Relaxed structures from a DFT study of these cases:
- dicarbonyl(methylcyclopentadienyl)(nitrosyl)molybdenum adsorbed on TiN(111), with a full layer of O in the places of the next N, and H on one O in three
- the reaction O-H* + Mo(MeCp)(CO)2(NO) → O-Mo(CO)2(NO)* + MeCpH (Mo(MeCp)(CO)2(NO) = dicarbonyl(methylcyclopentadienyl)(nitrosyl)molybdenum) on TiN(111), with a full layer of O in the places of the next N, and H on one O in three
- the reaction Mo(MeCp)(CO)2(NO) → Mo(MeCp)(CO)(NO)* + CO (Mo(MeCp)(CO)2(NO) = dicarbonyl(methylcyclopentadienyl)(nitrosyl)molybdenum) on TiN(111), with a full layer of O in the places of the next N, and H on one O in three

They can include metastable forms and reference structures, such as a clean host or a free molecule. Learned potentials proposed many of the starting structures, and made any amorphous part.

A slab (C8H11MoN37O27Ti48), relaxed in r2SCAN+rVV10 with the first 48 atoms held:
132
Lattice="10.3475 0 0 -5.1737 8.9612 0 0 0 32.5" pbc="T T F"
O 1.725 0 6
O 6.898 0 6
O -0.862 1.494 6
O 4.312 1.494 6
O 1.725 2.987 6
O 6.898 2.987 6
O -0.862 4.481 6
O 4.312 4.481 6
O -3.449 5.974 6
O 1.725 5.974 6
O -0.862 7.468 6
O 4.312 7.468 6
Ti 3.449 0 6.95
Ti 8.623 0 6.95
Ti 0.862 1.494 6.95
Ti 6.036 1.494 6.95
Ti -1.725 2.987 6.95
Ti 3.449 2.987 6.95
Ti 0.862 4.481 6.95
Ti 6.036 4.481 6.95
Ti -1.725 5.974 6.95
Ti 3.449 5.974 6.95
Ti -4.312 7.468 6.95
Ti 0.862 7.468 6.95
N 0 0 8.17
N 5.174 0 8.17
N 2.587 1.494 8.17
N 7.761 1.494 8.17
N 0 2.987 8.17
N 5.174 2.987 8.17
N -2.587 4.481 8.17
N 2.587 4.481 8.17
N 0 5.974 8.17
N 5.174 5.974 8.17
N -2.587 7.468 8.17
N 2.587 7.468 8.17
Ti 1.725 0 9.389
Ti 6.898 0 9.389
Ti -0.862 1.494 9.389
Ti 4.312 1.494 9.389
Ti 1.725 2.987 9.389
Ti 6.898 2.987 9.389
Ti -0.862 4.481 9.389
Ti 4.312 4.481 9.389
Ti -3.449 5.974 9.389
Ti 1.725 5.974 9.389
Ti -0.862 7.468 9.389
Ti 4.312 7.468 9.389
N 0.86 1.497 10.611
N 6.033 1.496 10.613
N -1.722 2.986 10.613
N 3.454 2.987 10.612
N 0.859 4.477 10.612
N 6.034 4.477 10.612
N -1.727 5.976 10.612
N 3.447 5.978 10.612
N -4.307 7.467 10.612
N 0.866 7.467 10.613
N -1.726 8.957 10.612
N 3.445 8.957 10.612
Ti 2.586 1.494 11.828
Ti 7.758 1.492 11.835
Ti 0 2.987 11.849
Ti 2.586 4.481 11.83
Ti 7.76 4.478 11.836
Ti -0.002 5.973 11.835
Ti 5.173 5.974 11.833
Ti 0 8.959 11.836
Ti 5.171 8.96 11.83
Ti 5.175 2.988 11.852
Ti -2.585 7.467 11.851
Ti 2.586 7.468 11.852
N -0.857 1.501 13.064
N 4.318 1.501 13.067
N 1.712 2.986 13.062
N 6.884 2.985 13.07
N -0.857 4.471 13.067
N 4.318 4.47 13.066
N -3.445 5.982 13.067
N 1.73 5.984 13.067
N -0.875 7.467 13.068
N 4.298 7.466 13.067
N -3.443 8.948 13.062
N 1.73 8.951 13.071
Ti 8.665 0.068 14.249
Ti 0.904 1.419 14.242
Ti 3.369 2.984 14.244
Ti 8.545 2.987 14.241
Ti 0.905 4.545 14.243
Ti 3.49 5.9 14.25
Ti 0.779 7.466 14.25
Ti 5.957 7.464 14.248
Ti 3.488 0.065 14.253
Ti 6.077 1.424 14.259
Ti 6.077 4.546 14.255
Ti -1.69 5.909 14.251
O 0 -0.001 15.265
O 2.584 1.491 15.262
O 7.763 1.494 15.28
O -2.585 4.476 15.276
O 2.586 4.478 15.267
O -0.002 5.967 15.277
O 5.173 5.971 15.271
O -0.002 8.958 15.271
O 0.011 2.973 15.368
O 5.164 2.987 15.371
O -2.594 7.475 15.369
O 2.588 7.465 15.382
H 0.049 2.938 16.332
H 5.085 3.046 16.333
H -2.677 7.549 16.335
H 2.604 7.46 16.345
H -0.657 4.892 17.087
H 8.269 2.608 17.408
C -0.829 4.364 18.017
O 4.919 3.766 18.141
O -3.094 7.647 18.146
C -1.591 3.174 18.192
C 5.885 4.222 18.582
N -3.03 6.571 18.631
H 0.35 6.761 18.816
C -0.353 4.795 19.291
Mo -2.748 4.903 19.263
H 1.592 5.652 19.395
C 0.551 5.959 19.528
C -1.598 2.868 19.584
H 8.273 2.017 20.047
C -0.847 3.877 20.254
H 0.442 6.353 20.538
C 6.76 5.263 21.03
H -0.663 3.926 21.318
O 6.314 5.468 22.069

A slab (C8H11MoN37O27Ti48), relaxed in r2SCAN+rVV10 with the first 48 atoms held:
132
Lattice="10.3475 0 0 -5.1737 8.9612 0 0 0 32.5" pbc="T T F"
O 1.725 0 6
O 6.898 0 6
O -0.862 1.494 6
O 4.312 1.494 6
O 1.725 2.987 6
O 6.898 2.987 6
O -0.862 4.481 6
O 4.312 4.481 6
O -3.449 5.974 6
O 1.725 5.974 6
O -0.862 7.468 6
O 4.312 7.468 6
Ti 3.449 0 6.95
Ti 8.623 0 6.95
Ti 0.862 1.494 6.95
Ti 6.036 1.494 6.95
Ti -1.725 2.987 6.95
Ti 3.449 2.987 6.95
Ti 0.862 4.481 6.95
Ti 6.036 4.481 6.95
Ti -1.725 5.974 6.95
Ti 3.449 5.974 6.95
Ti -4.312 7.468 6.95
Ti 0.862 7.468 6.95
N 0 0 8.17
N 5.174 0 8.17
N 2.587 1.494 8.17
N 7.761 1.494 8.17
N 0 2.987 8.17
N 5.174 2.987 8.17
N -2.587 4.481 8.17
N 2.587 4.481 8.17
N 0 5.974 8.17
N 5.174 5.974 8.17
N -2.587 7.468 8.17
N 2.587 7.468 8.17
Ti 1.725 0 9.389
Ti 6.898 0 9.389
Ti -0.862 1.494 9.389
Ti 4.312 1.494 9.389
Ti 1.725 2.987 9.389
Ti 6.898 2.987 9.389
Ti -0.862 4.481 9.389
Ti 4.312 4.481 9.389
Ti -3.449 5.974 9.389
Ti 1.725 5.974 9.389
Ti -0.862 7.468 9.389
Ti 4.312 7.468 9.389
N 0.861 1.497 10.613
N 6.034 1.496 10.613
N -1.721 2.987 10.612
N 3.453 2.986 10.612
N 0.859 4.476 10.611
N 6.033 4.476 10.612
N -1.728 5.978 10.612
N 3.447 5.978 10.611
N -4.306 7.468 10.612
N 0.866 7.468 10.612
N -1.726 8.957 10.613
N 3.448 8.958 10.612
Ti 0.002 -0.001 11.834
Ti 5.175 -0.001 11.837
Ti 2.586 1.492 11.836
Ti 7.76 1.493 11.835
Ti 2.586 4.479 11.828
Ti 7.76 4.479 11.832
Ti -0.003 5.975 11.83
Ti 5.173 5.976 11.83
Ti 2.587 7.468 11.849
Ti -0.001 2.986 11.851
Ti 5.174 2.986 11.852
Ti -2.587 7.469 11.852
N -0.856 1.503 13.068
N 4.317 1.502 13.07
N 1.713 2.984 13.067
N 6.887 2.985 13.068
N -0.858 4.468 13.065
N 4.317 4.468 13.063
N -3.443 5.984 13.066
N 1.73 5.983 13.062
N -0.876 7.466 13.068
N 4.299 7.465 13.063
N -3.444 8.951 13.071
N 1.727 8.951 13.067
Ti 8.656 0.064 14.235
Ti 0.902 4.546 14.244
Ti 6.076 4.545 14.246
Ti -1.683 5.9 14.249
Ti 3.491 5.9 14.244
Ti 0.782 7.462 14.245
Ti 5.952 7.465 14.248
Ti 3.489 0.069 14.252
Ti 0.899 1.423 14.256
Ti 6.073 1.427 14.255
Ti 3.37 2.985 14.254
Ti 8.542 2.984 14.256
O 2.586 1.491 15.271
O 7.761 1.487 15.275
O 2.585 4.48 15.262
O 7.759 4.478 15.271
O -0.001 5.971 15.266
O 5.171 5.972 15.265
O 0.003 8.956 15.28
O 5.168 8.959 15.277
O 0.004 2.993 15.37
O 5.169 2.994 15.37
O -2.589 7.462 15.382
O 2.587 7.451 15.369
H 0.024 3.091 16.333
H 5.182 3.112 16.333
H -2.592 7.443 16.344
H 2.595 7.405 16.333
H 9.037 0.143 17.177
H 1.158 8.941 17.322
C 8.445 0.001 18.071
O 5.575 3.668 18.097
O -0.279 3.552 18.194
C 1.851 8.863 18.151
C -1.189 2.978 18.62
N 6.424 3.004 18.576
H 0.683 0.386 19.022
Mo 7.664 1.872 19.244
C 3.808 8.838 19.392
C 1.505 8.686 19.52
H 5.608 7.739 19.698
C 5.261 8.775 19.734
H 0.507 8.576 19.916
C 2.709 8.684 20.275
H 0.284 0.197 20.735
C 7.695 2.78 21.01
H 2.779 8.576 21.348
O 7.7 3.274 22.048

A slab (C8H11MoN37O27Ti48), relaxed in r2SCAN+rVV10 with the first 48 atoms held:
132
Lattice="10.3475 0 0 -5.1737 8.9612 0 0 0 32.5" pbc="T T F"
O 1.725 0 6
O 6.898 0 6
O -0.862 1.494 6
O 4.312 1.494 6
O 1.725 2.987 6
O 6.898 2.987 6
O -0.862 4.481 6
O 4.312 4.481 6
O -3.449 5.974 6
O 1.725 5.974 6
O -0.862 7.468 6
O 4.312 7.468 6
Ti 3.449 0 6.95
Ti 8.623 0 6.95
Ti 0.862 1.494 6.95
Ti 6.036 1.494 6.95
Ti -1.725 2.987 6.95
Ti 3.449 2.987 6.95
Ti 0.862 4.481 6.95
Ti 6.036 4.481 6.95
Ti -1.725 5.974 6.95
Ti 3.449 5.974 6.95
Ti -4.312 7.468 6.95
Ti 0.862 7.468 6.95
N 0 0 8.17
N 5.174 0 8.17
N 2.587 1.494 8.17
N 7.761 1.494 8.17
N 0 2.987 8.17
N 5.174 2.987 8.17
N -2.587 4.481 8.17
N 2.587 4.481 8.17
N 0 5.974 8.17
N 5.174 5.974 8.17
N -2.587 7.468 8.17
N 2.587 7.468 8.17
Ti 1.725 0 9.389
Ti 6.898 0 9.389
Ti -0.862 1.494 9.389
Ti 4.312 1.494 9.389
Ti 1.725 2.987 9.389
Ti 6.898 2.987 9.389
Ti -0.862 4.481 9.389
Ti 4.312 4.481 9.389
Ti -3.449 5.974 9.389
Ti 1.725 5.974 9.389
Ti -0.862 7.468 9.389
Ti 4.312 7.468 9.389
N 0.86 1.498 10.613
N 6.035 1.496 10.612
N -1.72 2.986 10.613
N 3.454 2.986 10.612
N 0.859 4.476 10.612
N 6.034 4.476 10.612
N -1.728 5.977 10.613
N 3.447 5.978 10.611
N -4.307 7.468 10.612
N 0.866 7.467 10.611
N -1.727 8.957 10.612
N 3.447 8.958 10.611
Ti 0 0 11.835
Ti 2.586 1.492 11.835
Ti 7.761 1.492 11.835
Ti 5.176 2.985 11.848
Ti 2.586 4.478 11.829
Ti 7.761 4.477 11.835
Ti -0.003 5.974 11.833
Ti 5.174 5.973 11.828
Ti 2.586 7.469 11.849
Ti -0.001 8.959 11.834
Ti 0 2.988 11.852
Ti -2.587 7.468 11.852
N -0.857 1.503 13.072
N 4.314 1.501 13.066
N 1.711 2.985 13.067
N 6.888 2.987 13.067
N -0.858 4.469 13.07
N 4.319 4.466 13.062
N -3.444 5.983 13.067
N 1.729 5.982 13.061
N -0.877 7.467 13.069
N 4.298 7.468 13.063
N 1.732 8.949 13.065
N -3.444 8.95 13.07
Ti 6.073 1.426 14.235
Ti 3.367 2.986 14.248
Ti 0.902 4.549 14.246
Ti 6.076 4.549 14.249
Ti 3.488 5.905 14.24
Ti 0.787 7.465 14.244
Ti 5.953 7.466 14.246
Ti 3.488 0.067 14.255
Ti 8.661 0.065 14.255
Ti 0.9 1.422 14.256
Ti 8.542 2.985 14.256
Ti -1.684 5.903 14.254
O 2.588 1.492 15.271
O 7.755 1.488 15.275
O 2.591 4.48 15.256
O 7.757 4.479 15.271
O 0.001 5.976 15.271
O 5.168 5.966 15.255
O 0.003 8.959 15.27
O 5.17 8.958 15.269
O 0.007 2.995 15.386
O 5.173 2.985 15.381
O -2.6 7.463 15.385
O 2.589 7.456 15.371
H 5.17 2.994 16.344
H 0.064 3.057 16.347
H 2.617 7.393 16.344
H -2.679 7.451 16.346
H 6.628 0.389 17.074
H -0.484 7.276 17.351
O 1.372 4.7 17.946
O 5.479 7.162 17.933
C 6.677 0.18 18.132
H -1.452 8.494 18.193
C 1.927 5.643 18.302
N 4.378 7.166 18.327
C -0.676 7.732 18.324
H 8.496 1.302 18.775
C 0.556 8.376 18.873
C 7.654 0.682 19.042
H -1.059 6.97 19.003
Mo 2.712 7.312 19.054
C 0.964 8.393 20.231
C 7.329 0.219 20.341
C 3.285 6.238 20.612
H 0.447 7.908 21.046
H 7.86 0.442 21.253
O 3.616 5.651 21.544

A slab (C8H11MoN37O27Ti48), relaxed in r2SCAN+rVV10 with the first 48 atoms held:
132
Lattice="10.3475 0 0 -5.1737 8.9612 0 0 0 32.5" pbc="T T F"
O 1.725 0 6
O 6.898 0 6
O -0.862 1.494 6
O 4.312 1.494 6
O 1.725 2.987 6
O 6.898 2.987 6
O -0.862 4.481 6
O 4.312 4.481 6
O -3.449 5.974 6
O 1.725 5.974 6
O -0.862 7.468 6
O 4.312 7.468 6
Ti 3.449 0 6.95
Ti 8.623 0 6.95
Ti 0.862 1.494 6.95
Ti 6.036 1.494 6.95
Ti -1.725 2.987 6.95
Ti 3.449 2.987 6.95
Ti 0.862 4.481 6.95
Ti 6.036 4.481 6.95
Ti -1.725 5.974 6.95
Ti 3.449 5.974 6.95
Ti -4.312 7.468 6.95
Ti 0.862 7.468 6.95
N 0 0 8.17
N 5.174 0 8.17
N 2.587 1.494 8.17
N 7.761 1.494 8.17
N 0 2.987 8.17
N 5.174 2.987 8.17
N -2.587 4.481 8.17
N 2.587 4.481 8.17
N 0 5.974 8.17
N 5.174 5.974 8.17
N -2.587 7.468 8.17
N 2.587 7.468 8.17
Ti 1.725 0 9.389
Ti 6.898 0 9.389
Ti -0.862 1.494 9.389
Ti 4.312 1.494 9.389
Ti 1.725 2.987 9.389
Ti 6.898 2.987 9.389
Ti -0.862 4.481 9.389
Ti 4.312 4.481 9.389
Ti -3.449 5.974 9.389
Ti 1.725 5.974 9.389
Ti -0.862 7.468 9.389
Ti 4.312 7.468 9.389
N 0.86 1.496 10.612
N 6.034 1.497 10.613
N -1.721 2.987 10.612
N 3.454 2.986 10.612
N 0.86 4.476 10.611
N 6.033 4.477 10.613
N -1.728 5.977 10.612
N 3.447 5.978 10.612
N -4.307 7.467 10.612
N 0.866 7.468 10.612
N -1.726 8.957 10.612
N 3.447 8.958 10.612
Ti 5.176 0 11.835
Ti 2.585 1.491 11.834
Ti 7.758 1.493 11.835
Ti 0 2.987 11.849
Ti 2.587 4.478 11.829
Ti 7.759 4.478 11.835
Ti -0.002 5.973 11.828
Ti 5.172 5.975 11.834
Ti 2.587 7.469 11.848
Ti -5.173 8.96 11.835
Ti 5.175 2.987 11.852
Ti -2.588 7.468 11.851
N -0.858 1.502 13.067
N 4.318 1.503 13.069
N 1.71 2.984 13.065
N 6.884 2.986 13.071
N -0.858 4.467 13.065
N 4.317 4.47 13.066
N -3.444 5.983 13.068
N 1.729 5.982 13.062
N -0.874 7.467 13.066
N 4.3 7.465 13.065
N -3.442 8.949 13.069
N 1.727 8.951 13.067
Ti 8.657 0.058 14.237
Ti 3.367 2.987 14.247
Ti 0.901 4.547 14.244
Ti -1.684 5.902 14.247
Ti 3.488 5.905 14.249
Ti 0.784 7.466 14.249
Ti 5.958 7.468 14.249
Ti 3.488 0.069 14.252
Ti 0.901 1.42 14.25
Ti 6.077 1.423 14.259
Ti 8.54 2.984 14.251
Ti 6.075 4.549 14.252
O 10.342 0 15.271
O 2.585 1.492 15.269
O 7.764 1.488 15.275
O -2.587 4.48 15.268
O 2.579 4.48 15.256
O 0.002 5.967 15.257
O 5.17 5.977 15.271
O 0.001 8.958 15.267
O 0 2.985 15.383
O 5.165 2.995 15.386
O -2.575 7.463 15.383
O 2.582 7.458 15.379
H 0.009 3.004 16.346
H 5.109 3.057 16.346
H -2.499 7.448 16.344
H 2.558 7.41 16.35
H 8.834 0.387 17.134
H 5.668 7.289 17.389
O 3.871 4.761 17.943
O -0.266 7.306 17.943
H -3.719 8.603 18.075
C 8.84 0.191 18.196
C 3.332 5.695 18.346
C 0.811 7.269 18.343
C -4.445 7.818 18.313
H 7.032 1.294 18.912
C 4.68 8.44 18.906
H -3.981 7.121 19.012
C 7.901 0.697 19.145
Mo 2.59 7.312 19.235
C 4.352 8.504 20.287
C 8.323 0.296 20.435
N 1.927 6.288 20.58
H 4.927 8.061 21.087
H 7.825 0.517 21.367
O 1.532 5.679 21.497

A slab (C8H11MoN37O27Ti48), relaxed in r2SCAN+rVV10 with the first 48 atoms held:
132
Lattice="10.3475 0 0 -5.1737 8.9612 0 0 0 32.5" pbc="T T F"
O 1.725 0 6
O 6.898 0 6
O -0.862 1.494 6
O 4.312 1.494 6
O 1.725 2.987 6
O 6.898 2.987 6
O -0.862 4.481 6
O 4.312 4.481 6
O -3.449 5.974 6
O 1.725 5.974 6
O -0.862 7.468 6
O 4.312 7.468 6
Ti 3.449 0 6.95
Ti 8.623 0 6.95
Ti 0.862 1.494 6.95
Ti 6.036 1.494 6.95
Ti -1.725 2.987 6.95
Ti 3.449 2.987 6.95
Ti 0.862 4.481 6.95
Ti 6.036 4.481 6.95
Ti -1.725 5.974 6.95
Ti 3.449 5.974 6.95
Ti -4.312 7.468 6.95
Ti 0.862 7.468 6.95
N 0 0 8.17
N 5.174 0 8.17
N 2.587 1.494 8.17
N 7.761 1.494 8.17
N 0 2.987 8.17
N 5.174 2.987 8.17
N -2.587 4.481 8.17
N 2.587 4.481 8.17
N 0 5.974 8.17
N 5.174 5.974 8.17
N -2.587 7.468 8.17
N 2.587 7.468 8.17
Ti 1.725 0 9.389
Ti 6.898 0 9.389
Ti -0.862 1.494 9.389
Ti 4.312 1.494 9.389
Ti 1.725 2.987 9.389
Ti 6.898 2.987 9.389
Ti -0.862 4.481 9.389
Ti 4.312 4.481 9.389
Ti -3.449 5.974 9.389
Ti 1.725 5.974 9.389
Ti -0.862 7.468 9.389
Ti 4.312 7.468 9.389
N 0.86 1.496 10.613
N 6.033 1.497 10.611
N -1.72 2.986 10.612
N 3.452 2.987 10.613
N 0.86 4.477 10.612
N 6.034 4.476 10.611
N -1.726 5.978 10.612
N 3.445 5.977 10.612
N -4.307 7.467 10.612
N 0.866 7.467 10.613
N -1.727 8.958 10.612
N 3.447 8.956 10.612
Ti 2.585 1.493 11.835
Ti 7.758 1.49 11.83
Ti 5.173 2.987 11.849
Ti -2.586 4.478 11.828
Ti 2.585 4.479 11.835
Ti -0.001 5.974 11.835
Ti 5.17 5.973 11.83
Ti -5.173 8.959 11.833
Ti -0.001 8.96 11.834
Ti 0.002 2.988 11.852
Ti -2.585 7.468 11.851
Ti 2.587 7.468 11.852
N -0.857 1.501 13.065
N 4.317 1.5 13.067
N 1.711 2.986 13.07
N 6.886 2.987 13.062
N -0.855 4.47 13.067
N 4.317 4.469 13.064
N -3.443 5.984 13.062
N 1.729 5.981 13.072
N -0.875 7.466 13.068
N 4.297 7.467 13.067
N 1.731 8.948 13.068
N -3.444 8.951 13.067
Ti 3.485 0.063 14.249
Ti 6.08 1.425 14.243
Ti 3.371 2.985 14.241
Ti 8.545 2.987 14.245
Ti 6.077 4.552 14.243
Ti 3.491 5.902 14.248
Ti 0.779 7.466 14.25
Ti 5.956 7.469 14.246
Ti 8.663 0.071 14.251
Ti 0.902 1.425 14.255
Ti 0.901 4.544 14.261
Ti -1.684 5.903 14.252
O 5.17 0.004 15.278
O 2.589 1.493 15.274
O 7.76 1.492 15.266
O 2.59 4.477 15.28
O 7.757 4.478 15.262
O -0.002 5.973 15.271
O 5.174 5.971 15.265
O 5.173 8.959 15.271
O -0.01 2.982 15.37
O 5.188 2.995 15.368
O -2.593 7.457 15.369
O 2.588 7.467 15.382
H -0.099 2.928 16.336
H 5.235 3.021 16.331
H -2.677 7.403 16.332
H 2.601 7.473 16.344
H 4.352 1.132 17.112
H 3.234 3.589 17.386
C 4.227 1.686 18.033
O -0.321 2.494 18.133
C 3.653 2.982 18.181
O -3.299 7.514 18.176
N 0.661 2.037 18.603
C -3.216 8.583 18.61
H -0.069 8.14 18.874
C 4.628 1.22 19.325
Mo 2.243 1.456 19.251
H 6.447 0.129 19.507
C 3.686 3.318 19.563
C 0.197 8.913 19.595
H 3.33 4.235 20.006
C 4.275 2.227 20.259
H 0.001 8.536 20.598
C 1.477 0.983 21.023
H 4.435 2.174 21.326
O 1.059 0.738 22.065

A slab (C8H11MoN37O27Ti48), relaxed in r2SCAN+rVV10 with the first 48 atoms held:
132
Lattice="10.3475 0 0 -5.1737 8.9612 0 0 0 32.5" pbc="T T F"
O 1.725 0 6
O 6.898 0 6
O -0.862 1.494 6
O 4.312 1.494 6
O 1.725 2.987 6
O 6.898 2.987 6
O -0.862 4.481 6
O 4.312 4.481 6
O -3.449 5.974 6
O 1.725 5.974 6
O -0.862 7.468 6
O 4.312 7.468 6
Ti 3.449 0 6.95
Ti 8.623 0 6.95
Ti 0.862 1.494 6.95
Ti 6.036 1.494 6.95
Ti -1.725 2.987 6.95
Ti 3.449 2.987 6.95
Ti 0.862 4.481 6.95
Ti 6.036 4.481 6.95
Ti -1.725 5.974 6.95
Ti 3.449 5.974 6.95
Ti -4.312 7.468 6.95
Ti 0.862 7.468 6.95
N 0 0 8.17
N 5.174 0 8.17
N 2.587 1.494 8.17
N 7.761 1.494 8.17
N 0 2.987 8.17
N 5.174 2.987 8.17
N -2.587 4.481 8.17
N 2.587 4.481 8.17
N 0 5.974 8.17
N 5.174 5.974 8.17
N -2.587 7.468 8.17
N 2.587 7.468 8.17
Ti 1.725 0 9.389
Ti 6.898 0 9.389
Ti -0.862 1.494 9.389
Ti 4.312 1.494 9.389
Ti 1.725 2.987 9.389
Ti 6.898 2.987 9.389
Ti -0.862 4.481 9.389
Ti 4.312 4.481 9.389
Ti -3.449 5.974 9.389
Ti 1.725 5.974 9.389
Ti -0.862 7.468 9.389
Ti 4.312 7.468 9.389
N 0.861 1.497 10.612
N 6.033 1.497 10.613
N -1.72 2.986 10.613
N 3.454 2.987 10.613
N 0.86 4.476 10.612
N 6.034 4.475 10.612
N -1.727 5.977 10.611
N 3.446 5.978 10.612
N -4.307 7.467 10.611
N 0.865 7.468 10.612
N -1.726 8.958 10.612
N 3.446 8.957 10.612
Ti 5.173 0 11.837
Ti 2.588 1.493 11.835
Ti 7.758 1.492 11.836
Ti 0 2.987 11.85
Ti -2.586 4.477 11.833
Ti 2.586 4.479 11.833
Ti -0.002 5.972 11.833
Ti 5.173 5.972 11.829
Ti -2.586 7.468 11.849
Ti 2.585 7.468 11.849
Ti 5.173 8.96 11.829
Ti 5.175 2.987 11.853
N -0.858 1.503 13.067
N 4.317 1.502 13.073
N 1.713 2.986 13.068
N 6.886 2.985 13.07
N -0.856 4.466 13.067
N 4.316 4.468 13.066
N -3.445 5.982 13.061
N 1.73 5.981 13.065
N -0.876 7.469 13.065
N 4.296 7.467 13.063
N -3.442 8.949 13.064
N 1.729 8.952 13.069
Ti 8.661 0.069 14.25
Ti 0.902 1.42 14.244
Ti 6.076 4.548 14.246
Ti -1.689 5.908 14.239
Ti 3.491 5.902 14.248
Ti 0.784 7.466 14.239
Ti 5.957 7.467 14.241
Ti 3.485 0.066 14.258
Ti 6.073 1.424 14.259
Ti 3.37 2.984 14.256
Ti 8.54 2.988 14.255
Ti 0.904 4.548 14.25
O 2.583 1.491 15.268
O 7.762 1.49 15.272
O -2.584 4.483 15.273
O 2.586 4.481 15.268
O -0.002 5.973 15.263
O 5.174 5.978 15.259
O -0.003 8.952 15.279
O 5.17 8.955 15.256
O 0.004 2.978 15.388
O 5.175 2.996 15.381
O -2.598 7.46 15.374
O 2.586 7.464 15.381
H 0.049 2.9 16.347
H 5.201 3.099 16.341
H -2.672 7.408 16.343
H 2.595 7.455 16.344
H -0.918 5.168 17.34
H -0.414 7.794 17.294
O 5.746 4.616 17.883
O 0.99 0.367 18.067
C -0.85 5.804 18.21
C -0.588 7.198 18.181
C 6.383 5.496 18.265
N -3.674 8.337 18.419
Mo -2.768 6.877 19.037
C -0.583 7.668 19.528
C -1.002 5.415 19.574
H -0.407 8.685 19.845
H -1.186 4.413 19.934
C -0.83 6.569 20.394
C -3.878 6.827 20.672
O 5.875 6.802 21.658
C -0.806 6.594 21.887
H 0.209 6.404 22.244
H -1.455 5.828 22.31
H -1.121 7.563 22.274

A slab (C8H11MoN37O27Ti48, net moment 0.9 μB), relaxed in r2SCAN+rVV10 with the first 48 atoms held:
132
Lattice="10.3475 0 0 -5.1737 8.9612 0 0 0 32.5" pbc="T T F"
O 1.725 0 6
O 6.898 0 6
O -0.862 1.494 6
O 4.312 1.494 6
O 1.725 2.987 6
O 6.898 2.987 6
O -0.862 4.481 6
O 4.312 4.481 6
O -3.449 5.974 6
O 1.725 5.974 6
O -0.862 7.468 6
O 4.312 7.468 6
Ti 3.449 0 6.95
Ti 8.623 0 6.95
Ti 0.862 1.494 6.95
Ti 6.036 1.494 6.95
Ti -1.725 2.987 6.95
Ti 3.449 2.987 6.95
Ti 0.862 4.481 6.95
Ti 6.036 4.481 6.95
Ti -1.725 5.974 6.95
Ti 3.449 5.974 6.95
Ti -4.312 7.468 6.95
Ti 0.862 7.468 6.95
N 0 0 8.17
N 5.174 0 8.17
N 2.587 1.494 8.17
N 7.761 1.494 8.17
N 0 2.987 8.17
N 5.174 2.987 8.17
N -2.587 4.481 8.17
N 2.587 4.481 8.17
N 0 5.974 8.17
N 5.174 5.974 8.17
N -2.587 7.468 8.17
N 2.587 7.468 8.17
Ti 1.725 0 9.389
Ti 6.898 0 9.389
Ti -0.862 1.494 9.389
Ti 4.312 1.494 9.389
Ti 1.725 2.987 9.389
Ti 6.898 2.987 9.389
Ti -0.862 4.481 9.389
Ti 4.312 4.481 9.389
Ti -3.449 5.974 9.389
Ti 1.725 5.974 9.389
Ti -0.862 7.468 9.389
Ti 4.312 7.468 9.389
N 8.623 -0.001 10.612
N 0.861 1.499 10.613
N 6.038 1.492 10.612
N -1.719 2.989 10.612
N 3.455 2.984 10.612
N 0.863 4.481 10.611
N 6.034 4.474 10.612
N -1.729 5.978 10.613
N 3.448 5.975 10.61
N 0.864 7.468 10.61
N 6.034 7.468 10.611
N -1.729 8.957 10.613
Ti 0.007 0.007 11.83
Ti 5.166 0 11.827
Ti 2.585 1.493 11.842
Ti 7.764 1.502 11.829
Ti 0.005 2.997 11.845
Ti 5.18 2.975 11.843
Ti -2.588 4.48 11.84
Ti 2.592 4.471 11.822
Ti -0.011 5.975 11.822
Ti 5.178 5.968 11.826
Ti -2.603 7.468 11.84
Ti 2.587 7.466 11.842
N 4.318 1.507 13.065
N 9.484 1.492 13.074
N 1.71 2.982 13.065
N 6.885 2.987 13.066
N -0.858 4.465 13.064
N 4.308 4.483 13.067
N -3.44 5.986 13.064
N 1.726 5.98 13.054
N -0.858 7.466 13.068
N 4.303 7.465 13.055
N -3.441 8.95 13.067
N 1.725 8.953 13.058
Ti 3.489 0.067 14.243
Ti 6.072 1.43 14.249
Ti 3.372 2.989 14.249
Ti 0.9 4.54 14.234
Ti 6.071 4.544 14.243
Ti -1.681 5.904 14.243
Ti 5.961 7.466 14.238
Ti 8.628 0.011 14.295
Ti 0.894 1.421 14.257
Ti 8.543 2.98 14.256
Ti 3.456 5.96 14.307
Ti 0.853 7.467 14.321
O 2.582 7.459 15.237
O 2.587 1.491 15.262
O 7.764 1.485 15.264
O -2.589 4.484 15.259
O 2.591 4.483 15.259
O 0 5.98 15.254
O 5.164 5.97 15.268
O -0.001 8.95 15.261
O 5.166 8.955 15.269
O 0.001 2.993 15.373
O 5.174 2.985 15.361
O -2.584 7.465 15.376
H 5.173 3.047 16.331
H 0.053 3.111 16.332
H -2.571 7.464 16.339
H 3.28 7.557 17.181
H 5.953 6.732 17.431
H 8.827 0.128 17.911
O 0.67 4.284 17.877
O 5.066 3.63 18.074
H -3.976 8.321 18.085
C 3.458 8.019 18.155
C 5.99 7.325 18.349
C 1.567 4.82 18.372
C 4.296 4.359 18.549
C 4.63 7.46 18.934
H 1.308 8.18 18.94
H -3.664 6.86 19.05
C 2.328 7.898 19.152
Mo 3.063 5.645 19.378
C 4.286 7.457 20.294
C 2.881 7.735 20.426
N 2.759 4.585 20.804
H 4.961 7.252 21.114
H 2.345 7.766 21.364
O 2.588 3.839 21.693
